Relaxed structures: Zn0.5Mg0.5S0.5Se0.25Te0.25/Zn0.875Mg0.125Se on GaAs(001)

Each layer is strained to the substrate's lattice, and an alloy is one quasirandom cell.

Bulk Zn0.5Mg0.5S0.5Se0.25Te0.25, strained in its (001) plane (8 Mg, 8 S, 4 Se, 4 Te and 8 Zn atoms), relaxed in r2SCAN+rVV10:
32
Lattice="7.9917 0 0 0 7.9917 0 0 0 11.7723" pbc="T T T"
Mg 3.824 3.999 0.59
Mg 0.224 4.109 0.701
Mg 3.939 7.989 0.812
Zn 0.03 7.921 0.869
S 6.022 7.943 2.118
S 1.942 0.008 2.229
Te 5.976 4.04 2.219
S 2.059 3.997 2.297
Zn 2.086 6.033 3.535
Zn 1.978 1.965 3.577
Zn 5.852 6.192 3.643
Mg 6.048 1.769 3.723
S 3.941 6.177 4.981
Se 3.91 1.863 5.081
Te 0.009 6.048 5.095
Se 0.118 1.918 5.187
Mg 3.987 4.112 6.255
Zn 0.031 3.916 6.551
Zn 3.9 7.915 6.6
Zn 0.091 0.032 6.773
Se 5.948 7.969 8.015
Te 5.976 3.999 8.087
S 2.041 7.914 8.066
Te 2.032 4.058 8.156
Mg 2.054 1.771 9.618
Zn 1.977 6.178 9.649
Mg 5.935 1.862 9.72
Mg 5.995 6.112 9.78
S 3.951 1.92 11.111
S 0.105 6.142 11.097
S 3.879 6.079 11.052
Se 0.041 1.899 11.172

A superlattice of the two layers (15 Mg, 12 S, 30 Se, 6 Te and 33 Zn atoms), relaxed in r2SCAN:
96
Lattice="7.9917 0 0 0 7.9917 0 0 0 34.8208" pbc="T T T"
Mg 3.812 3.979 0.677
Mg 0.157 4.007 0.755
Zn 0.021 7.962 0.842
Mg 3.981 7.99 0.801
S 6.034 7.947 2.14
S 1.955 0.016 2.201
S 2.018 3.985 2.325
Te 5.948 3.998 2.307
Zn 2.079 6.045 3.54
Zn 1.977 1.953 3.593
Zn 5.859 6.189 3.663
Mg 6.028 1.728 3.783
S 3.937 6.175 4.996
Se 3.891 1.86 5.12
Te 0.016 6.05 5.119
Se 0.116 1.911 5.209
Mg 3.972 4.115 6.28
Zn 0.028 3.911 6.574
Zn 3.896 7.909 6.626
Zn 0.095 0.032 6.797
Se 5.95 7.977 8.036
Te 5.969 4.003 8.108
S 2.041 7.919 8.095
Te 2.027 4.048 8.186
Mg 2.058 1.767 9.657
Mg 5.93 1.864 9.744
Zn 1.981 6.178 9.667
Mg 6.007 6.126 9.791
S 3.953 1.912 11.139
S 0.108 6.144 11.109
S 3.89 6.092 11.057
Se 0.038 1.883 11.189
Mg 3.791 4.015 12.348
Mg 0.206 4.103 12.457
Mg 3.957 7.977 12.611
Zn 0.041 7.911 12.669
Te 5.957 4.04 13.941
S 6.032 7.92 13.923
S 1.961 0.008 14.034
S 2.041 4.015 14.05
Zn 1.987 1.998 15.345
Zn 2.118 6.023 15.339
Zn 5.861 6.139 15.426
Mg 6.043 1.796 15.458
Se 3.933 1.936 16.835
S 3.97 6.112 16.793
Se 0.096 2.007 16.93
Te 0.018 6.03 16.875
Mg 4.005 4.096 18.191
Zn 3.96 7.954 18.269
Zn 0.048 0.092 18.434
Zn 0.022 3.949 18.413
Se 5.961 0.013 19.738
Se 2.049 0.005 19.805
Se 2.019 4.021 19.795
Se 6.004 3.998 19.784
Zn 2.031 2.021 21.186
Zn 5.97 1.993 21.189
Zn 2.009 6.002 21.224
Zn 6.012 6.013 21.186
Se 0.013 2 22.568
Se 3.992 2.008 22.626
Se 0.006 6 22.619
Se 4.015 6 22.627
Zn 0.02 0.026 24.005
Zn 3.982 0.015 24.037
Zn 0.019 3.977 24.014
Zn 3.987 3.995 24.042
Se 6.01 0.048 25.401
Se 6.007 3.943 25.416
Se 1.986 0.001 25.462
Se 1.994 4.002 25.475
Zn 1.988 1.991 26.891
Zn 6.009 1.984 26.873
Zn 1.977 6.007 26.905
Mg 6 5.999 26.887
Se 4.005 1.959 28.285
Se 7.987 2.002 28.331
Se 0.04 5.979 28.394
Se 3.944 6.03 28.35
Zn 3.991 0.018 29.77
Zn 7.979 0.011 29.764
Zn 0.014 3.973 29.801
Mg 3.989 3.977 29.826
Se 1.982 0.011 31.167
Se 5.993 0.001 31.204
Se 1.929 3.97 31.299
Se 6.065 3.99 31.291
Zn 1.968 6.038 32.611
Zn 1.947 1.934 32.657
Zn 6.025 1.971 32.675
Zn 6.019 6.016 32.671
Se 3.971 1.953 34.013
Se 3.964 6.02 34.016
Se 0.007 1.91 34.143
Se 0.028 6.07 34.102
